Relaxed structures from a DFT study of these cases:
- SiH2I2 adsorbed on a full inhibitor layer of butanethiol (bound by BuSH → C4H9S* + ½ H2; 6.1 per nm²) on bare Cu(111)
- the reaction SiH2I2 → SiHI2* + H* at a full inhibitor layer of butanethiol (bound by BuSH → C4H9S* + ½ H2; 6.1 per nm²) on bare Cu(111)
- the reaction [C4H9S]* + SiH2I2 → I* + [C4H9S]SiH2I* at a full inhibitor layer of butanethiol (bound by BuSH → C4H9S* + ½ H2; 6.1 per nm²) on bare Cu(111)
- the reaction SiH2I2 → SiH2I* + I* at a full inhibitor layer of butanethiol (bound by BuSH → C4H9S* + ½ H2; 6.1 per nm²) on bare Cu(111)
- SiH2I2 adsorbed on a full inhibitor layer of butanethiol (bound by BuSH → C4H9S* + ½ H2; 6.1 per nm²), less one molecule per cell, on bare Cu(111)
- the reaction SiH2I2 → SiH2I* + I* at a full inhibitor layer of butanethiol (bound by BuSH → C4H9S* + ½ H2; 6.1 per nm²), less one molecule per cell, on bare Cu(111)

They can include metastable forms and reference structures, such as a clean host or a free molecule. Learned potentials proposed many of the starting structures, and made any amorphous part.

A slab (C32Cu108H74I2S8Si), relaxed in r2SCAN+rVV10 with the first 54 atoms held:
225
Lattice="13.0813 0 0 -6.5407 11.3288 0 0 0 27.5" pbc="T T F"
Cu 2.907 0 6
Cu 7.267 0 6
Cu 11.628 0 6
Cu 0.727 1.259 6
Cu 5.087 1.259 6
Cu 9.448 1.259 6
Cu -1.454 2.518 6
Cu 2.907 2.518 6
Cu 7.267 2.518 6
Cu 0.727 3.776 6
Cu 5.087 3.776 6
Cu 9.448 3.776 6
Cu -1.454 5.035 6
Cu 2.907 5.035 6
Cu 7.267 5.035 6
Cu -3.634 6.294 6
Cu 0.727 6.294 6
Cu 5.087 6.294 6
Cu -1.454 7.553 6
Cu 2.907 7.553 6
Cu 7.267 7.553 6
Cu -3.634 8.811 6
Cu 0.727 8.811 6
Cu 5.087 8.811 6
Cu -5.814 10.07 6
Cu -1.453 10.07 6
Cu 2.907 10.07 6
Cu 1.454 0 8.055
Cu 5.814 0 8.055
Cu 10.174 0 8.055
Cu -0.727 1.259 8.055
Cu 3.634 1.259 8.055
Cu 7.994 1.259 8.055
Cu 1.454 2.518 8.055
Cu 5.814 2.518 8.055
Cu 10.174 2.518 8.055
Cu -0.727 3.776 8.055
Cu 3.634 3.776 8.055
Cu 7.994 3.776 8.055
Cu -2.907 5.035 8.055
Cu 1.454 5.035 8.055
Cu 5.814 5.035 8.055
Cu -0.727 6.294 8.055
Cu 3.634 6.294 8.055
Cu 7.994 6.294 8.055
Cu -2.907 7.553 8.055
Cu 1.454 7.553 8.055
Cu 5.814 7.553 8.055
Cu -5.087 8.811 8.055
Cu -0.727 8.811 8.055
Cu 3.634 8.811 8.055
Cu -2.907 10.07 8.055
Cu 1.454 10.07 8.055
Cu 5.814 10.07 8.055
Cu 2.163 1.248 10.095
Cu 6.563 1.246 10.088
Cu 10.88 1.231 10.139
Cu -0.017 2.505 10.093
Cu 4.363 2.521 10.092
Cu 8.728 2.516 10.103
Cu 2.178 3.75 10.127
Cu 6.553 3.761 10.092
Cu 10.888 3.763 10.086
Cu -0.021 5.012 10.117
Cu 4.37 5.026 10.119
Cu 8.711 5.033 10.14
Cu -2.183 6.295 10.104
Cu 2.19 6.272 10.09
Cu 6.544 6.296 10.101
Cu -0.023 7.535 10.078
Cu 4.355 7.536 10.128
Cu 8.721 7.55 10.13
Cu -2.221 8.789 10.127
Cu 2.16 8.784 10.091
Cu 6.526 8.804 10.127
Cu -4.371 10.055 10.109
Cu -0.002 10.051 10.113
Cu 4.359 10.08 10.119
Cu -2.18 11.305 10.069
Cu 2.18 11.295 10.094
Cu 6.524 11.308 10.121
Cu 5.116 1.239 12.045
Cu 2.943 0.021 12.085
Cu 0.763 1.26 12.125
Cu 7.273 2.549 12.143
Cu 11.565 2.538 12.103
Cu 5.124 3.7 12.141
Cu -1.444 5.021 12.148
Cu 0.71 6.245 12.067
Cu 0.699 8.766 12.138
Cu 5.103 8.804 12.143
Cu 2.837 10.02 12.119
Cu -1.465 10.111 12.118
Cu 9.401 1.221 12.154
Cu 2.955 2.487 12.168
Cu 9.432 3.726 12.163
Cu 0.737 3.758 12.168
Cu 2.932 4.991 12.15
Cu 7.269 5.031 12.151
Cu 5.082 6.33 12.167
Cu -3.626 6.353 12.152
Cu -1.449 7.541 12.163
Cu 2.905 7.513 12.161
Cu 7.273 7.493 12.157
Cu -5.793 10.14 12.162
Cu 0.711 11.247 12.153
Cu -3.684 8.858 12.281
Cu 5.07 11.327 12.27
S 7.81 1.261 13.927
S -0.579 1.376 13.927
S 5.784 5.023 13.935
S 10.161 5.018 13.895
H 3.136 4.856 14.023
S 7.646 8.776 13.98
S -1.8 8.983 13.97
S 4.1 9.639 13.954
H 0.619 3.927 14.077
Si 2.103 3.801 14.315
S 2.84 1.763 14.408
I 1.302 7.211 14.364
H 0.233 9.803 15.008
H 3.967 7.502 15.113
H 5.102 1.439 15.16
H 9.631 2.236 15.172
H 7.598 5.93 15.23
H 9.645 0.461 15.259
C 9.011 1.35 15.333
H -1.298 3.939 15.306
H 7.57 4.162 15.281
C -0.809 9.762 15.331
H 0.83 0.099 15.375
C -1.871 4.864 15.418
C 6.954 5.059 15.373
H -1.182 5.711 15.413
H 5.46 8.394 15.436
C 4.374 8.482 15.367
H -1.173 10.787 15.404
H 5.679 10.888 15.447
C -0.206 0.431 15.467
H -3.782 7.904 15.5
C 4.221 1.889 15.625
C -4.483 8.739 15.568
H -3.899 9.663 15.583
H 4.43 2.949 15.764
H 9.568 4.033 16.488
H -0.604 7.996 16.531
H 2.679 9.161 16.49
C 8.232 1.393 16.636
H 0.219 2.185 16.626
C -2.774 4.825 16.637
C -0.971 9.02 16.643
C 3.761 9.05 16.631
H 7.543 0.544 16.656
C -0.418 1.296 16.689
H 11.629 1.653 16.706
H 7.606 2.293 16.658
H 5.498 4.26 16.736
C 6.186 5.108 16.681
H 9.741 5.761 16.697
H 5.551 5.999 16.7
H 3.851 0.13 16.823
H 7.159 7.686 16.77
C 7.708 8.632 16.79
H 6.958 9.427 16.782
H 4.154 10.06 16.801
C 3.79 1.221 16.924
I 2.049 4.463 16.906
H -2.031 8.946 16.901
H 2.738 1.459 17.112
H 0.84 9.785 17.517
H -0.506 6.109 17.733
H 3.583 7.2 17.714
H 9.75 0.454 17.835
H -1.345 3.746 17.833
C -0.224 9.725 17.772
H -0.578 10.757 17.833
H 0.917 0.16 17.935
C 9.123 1.352 17.874
H 5.671 1.532 17.944
H 9.808 2.204 17.858
H 7.727 4.198 17.886
C 7.085 5.085 17.916
H 7.765 5.943 17.899
H 5.118 8.021 17.941
C 4.039 8.186 17.857
C -0.107 0.55 17.984
C -2.033 4.587 17.952
C 4.603 1.699 18.119
H -3.801 7.928 18.083
C -4.553 8.726 18.076
H -3.992 9.669 18.073
H 5.779 11.003 18.066
H 4.467 2.781 18.201
C -1.272 5.803 18.447
H -1.948 6.647 18.602
H 10.316 4.286 18.711
H 0.067 8.061 19.136
C 3.523 8.821 19.142
H 2.446 8.992 19.091
C -0.385 9.054 19.128
H 7.665 0.496 19.235
C -0.26 1.424 19.221
C 8.329 1.361 19.174
H 0.387 2.304 19.155
C 6.279 5.088 19.21
H 5.591 5.937 19.242
H 11.793 1.777 19.328
H 7.709 2.259 19.254
H 5.678 4.182 19.299
C 7.681 8.641 19.339
H 4.002 9.788 19.324
C 4.163 1.033 19.414
H -0.767 5.6 19.395
H 7.146 7.691 19.391
H -1.442 8.937 19.386
H 6.938 9.44 19.368
H -2.267 11.275 19.361
H 3.111 1.25 19.618
H 0.085 9.643 19.919
H 8.99 1.335 20.042
H 3.718 8.186 20.009
H 0.002 0.878 20.129
H 6.929 5.146 20.086
H -4.783 8.726 20.235
H 4.75 1.385 20.266
